Relaxed crystal structures

Cd2(C4H3O2N2)2(C2O4)·2H2O (P21/c), relaxed in r2SCAN+rVV10:
{"group": "P2_1/c", "cell": {"a": 10.259, "b": 6.246, "c": 13.827, "beta": 127.7}, "sites": [["Cd", "4e", 0.2222, 0.1699, 0.187], ["C", "4e", 0.0135, 0.0501, 0.4551], ["C", "4e", 0.3102, 0.7182, 0.4611], ["C", "4e", 0.4454, 0.2331, 0.4932], ["C", "4e", 0.4143, 0.709, 0.6845], ["C", "4e", 0.4276, 0.7305, 0.5854], ["O", "4e", 0.0496, 0.5221, 0.71], ["O", "4e", 0.052, 0.0425, 0.6454], ["O", "4e", 0.0998, 0.2165, 0.4889], ["O", "4e", 0.2736, 0.6713, 0.6579], ["O", "4e", 0.4558, 0.2286, 0.7076], ["N", "4e", 0.4205, 0.2382, 0.3879], ["N", "4e", 0.3929, 0.7595, 0.9136], ["H", "4e", 0.0137, 0.5168, 0.7613], ["H", "4e", 0.0184, 0.1255, 0.8561], ["H", "4e", 0.1791, 0.694, 0.4054], ["H", "4e", 0.354, 0.2094, 0.5072], ["H", "4e", 0.3426, 0.7524, 0.8229]]}

RbIn(CO3)(OH)2 (Cmcm), relaxed in r2SCAN+rVV10:
{"group": "Cmcm", "cell": {"a": 6.31, "b": 12.689, "c": 6.348}, "sites": [["In", "4a", 0, 0, 0], ["Rb", "4c", 0, 0.6668, 0.25], ["C", "4c", 0, 0.2184, 0.25], ["O", "4c", 0, 0.3185, 0.25], ["O", "8f", 0, 0.1683, 0.0719], ["O", "8g", 0.2254, 0.983, 0.25], ["H", "8g", 0.3089, 0.9179, 0.25]]}

KIn(CO3)(OH)2 (Cmcm), relaxed in r2SCAN+rVV10:
{"group": "Cmcm", "cell": {"a": 6.247, "b": 12.512, "c": 6.276}, "sites": [["In", "4a", 0, 0, 0], ["K", "4c", 0, 0.6661, 0.25], ["C", "4c", 0, 0.2223, 0.25], ["O", "4c", 0, 0.3238, 0.25], ["O", "8f", 0, 0.172, 0.0693], ["O", "8g", 0.23, 0.9879, 0.25], ["H", "8g", 0.3152, 0.922, 0.25]]}

ZnC2O4·2H2O (C2/c), relaxed in r2SCAN+rVV10:
{"group": "C2/c", "cell": {"a": 11.032, "b": 5.413, "c": 9.64, "beta": 126.42}, "sites": [["Zn", "4e", 0, 0.1906, 0.25], ["C", "8f", 0.0492, 0.6889, 0.3502], ["O", "8f", 0.0858, 0.8952, 0.4242], ["O", "8f", 0.0847, 0.4826, 0.4233], ["O", "8f", 0.195, 0.198, 0.2596], ["H", "8f", 0.2742, 0.0967, 0.3555], ["H", "8f", 0.1716, 0.1279, 0.1525]]}

ZnC2O4·2H2O (C2/c), relaxed in r2SCAN:
{"group": "C2/c", "cell": {"a": 11.699, "b": 5.418, "c": 9.821, "beta": 127.84}, "sites": [["Zn", "4e", 0, 0.1813, 0.25], ["C", "8f", 0.0496, 0.6796, 0.3504], ["O", "8f", 0.0861, 0.886, 0.4242], ["O", "8f", 0.0857, 0.4739, 0.4239], ["O", "8f", 0.1837, 0.1931, 0.258], ["H", "8f", 0.2657, 0.1001, 0.3541], ["H", "8f", 0.1636, 0.1334, 0.1512]]}

NH4KC2O4·H2O (P-1), relaxed in r2SCAN+rVV10:
{"group": "P-1", "cell": {"a": 5.576, "b": 5.833, "c": 10.284, "alpha": 107.75, "beta": 105.75, "gamma": 68.02}, "sites": [["K", "2i", 0.0453, 0.6932, 0.3739], ["N", "2i", 0.3084, 0.9674, 0.1236], ["C", "2i", 0.9096, 0.5604, 0.056], ["C", "2i", 0.4518, 0.0861, 0.4463], ["O", "2i", 0.8414, 0.4119, 0.0933], ["O", "2i", 0.8475, 0.797, 0.1012], ["O", "2i", 0.6268, 0.1242, 0.4081], ["O", "2i", 0.2083, 0.1695, 0.4042], ["O", "2i", 0.4838, 0.4884, 0.2563], ["H", "2i", 0.6117, 0.4554, 0.1987], ["H", "2i", 0.5516, 0.3488, 0.3045], ["H", "2i", 0.2306, 0.0842, 0.0545], ["H", "2i", 0.2453, 0.8128, 0.0754], ["H", "2i", 0.511, 0.9131, 0.1397], ["H", "2i", 0.2392, 0.0585, 0.2153]]}

KY(C2O4)2·4H2O (I41/a), relaxed in r2SCAN+rVV10:
{"group": "I4_1/a", "origin": 2, "cell": {"a": 11.443, "c": 8.659}, "sites": [["Y", "4a", 0, 0.25, 0.125], ["K", "4b", 0, 0.25, 0.625], ["C", "16f", 0.0052, 0.9765, 0.0831], ["O", "16f", 0.0067, 0.0519, 0.189], ["O", "16f", 0.0118, 0.8684, 0.0987], ["O", "16f", 0.149, 0.4536, 0.5835], ["H", "16f", 0.0934, 0.5021, 0.6392], ["H", "16f", 0.1681, 0.4968, 0.4891]]}

KSc(C2O4)2·4H2O (I41/a), relaxed in r2SCAN:
{"group": "I4_1/a", "origin": 2, "cell": {"a": 11.011, "c": 8.793}, "sites": [["Sc", "4a", 0, 0.25, 0.125], ["K", "4b", 0, 0.25, 0.625], ["C", "16f", 0.003, 0.9766, 0.0811], ["O", "16f", 0.0026, 0.0566, 0.1842], ["O", "16f", 0.0081, 0.8645, 0.0961], ["O", "16f", 0.1488, 0.4582, 0.5884], ["H", "16f", 0.0911, 0.5105, 0.6402], ["H", "16f", 0.1703, 0.4999, 0.4938]]}

TlY(C2O4)2·4H2O (I41/a), relaxed in r2SCAN:
{"group": "I4_1/a", "origin": 2, "cell": {"a": 11.478, "c": 9.109}, "sites": [["Y", "4a", 0, 0.25, 0.125], ["Tl", "4b", 0, 0.25, 0.625], ["C", "16f", 0.005, 0.9758, 0.0786], ["O", "16f", 0.0083, 0.0497, 0.1804], ["O", "16f", 0.0095, 0.8675, 0.0906], ["O", "16f", 0.1607, 0.4571, 0.6072], ["H", "16f", 0.1002, 0.5029, 0.6544], ["H", "16f", 0.1771, 0.4951, 0.5132]]}

TlY(C2O4)2·4H2O (I41/a), relaxed in r2SCAN+rVV10:
{"group": "I4_1/a", "origin": 2, "cell": {"a": 11.425, "c": 8.952}, "sites": [["Y", "4a", 0, 0.25, 0.125], ["Tl", "4b", 0, 0.25, 0.625], ["C", "16f", 0.0048, 0.9759, 0.0801], ["O", "16f", 0.0068, 0.0501, 0.1838], ["O", "16f", 0.0103, 0.8672, 0.0926], ["O", "16f", 0.1571, 0.4599, 0.5949], ["H", "16f", 0.0971, 0.5065, 0.6438], ["H", "16f", 0.1752, 0.4992, 0.5002]]}

TlBaCaY(C2O4)4·8H2O (I-4), relaxed in r2SCAN+rVV10:
{"group": "I-4", "cell": {"a": 11.549, "c": 8.748}, "sites": [["Y", "2a", 0, 0, 0], ["Tl", "2b", 0, 0, 0.5], ["Ba", "2c", 0, 0.5, 0.25], ["Ca", "2d", 0, 0.5, 0.75], ["C", "8g", -0.0039, 0.7275, 0.9613], ["C", "8g", 0.9843, 0.7733, 0.7958], ["O", "8g", -0.0034, 0.8034, 0.0653], ["O", "8g", 0.9779, 0.7006, 0.6907], ["O", "8g", 0.0041, 0.6209, 0.9801], ["O", "8g", 0.9809, 0.8817, 0.783], ["O", "8g", 0.1678, 0.2088, 0.4723], ["H", "8g", 0.1099, 0.2515, 0.5314], ["H", "8g", 0.1808, 0.2529, 0.3788], ["O", "8g", 0.8654, 0.2984, 0.2824], ["H", "8g", 0.914, 0.242, 0.2294], ["H", "8g", 0.8388, 0.2611, 0.3772]]}

TlBaCaY(C2O4)4·8H2O (C2), relaxed in r2SCAN+rVV10:
{"group": "I2", "cell": {"a": 11.527, "b": 8.769, "c": 11.535, "beta": 94.83}, "sites": [["Y", "2a", 0, 0.0046, 0], ["Tl", "2a", 0, 0.48, 0], ["Ba", "2b", 0.5, 0.2338, 0], ["Ca", "2b", 0.5, 0.7506, 0], ["C", "4c", 0.7287, 0.9598, 1.0103], ["C", "4c", 0.0067, 0.0378, 0.7272], ["C", "4c", 0.7743, 0.7963, 0.9914], ["C", "4c", -0.0122, 0.2028, 0.7708], ["O", "4c", 0.8028, 0.0646, 1.0131], ["O", "4c", 0.0136, 0.9344, 0.8048], ["O", "4c", 0.703, 0.6879, 0.993], ["O", "4c", -0.0145, 0.3074, 0.6989], ["O", "4c", 0.6221, 0.9733, 0.02], ["O", "4c", 1.0137, 0.0163, 0.6214], ["O", "4c", 0.8801, 0.7852, 0.9749], ["O", "4c", -0.0238, 0.2129, 0.8785], ["O", "4c", 0.2264, 0.4949, 0.1807], ["H", "4c", 0.2595, 0.5481, 0.1171], ["H", "4c", 0.2579, 0.3916, 0.1823], ["O", "4c", 0.1998, 0.4808, 0.8407], ["H", "4c", 0.2508, 0.5308, 0.9004], ["H", "4c", 0.2376, 0.3846, 0.8232], ["O", "4c", 0.1398, 0.7225, 0.3083], ["H", "4c", 0.0916, 0.7672, 0.244], ["H", "4c", 0.1728, 0.63, 0.2757], ["O", "4c", 0.1565, 0.7318, 0.7039], ["H", "4c", 0.1095, 0.7875, 0.7561], ["H", "4c", 0.1741, 0.6325, 0.7414]]}
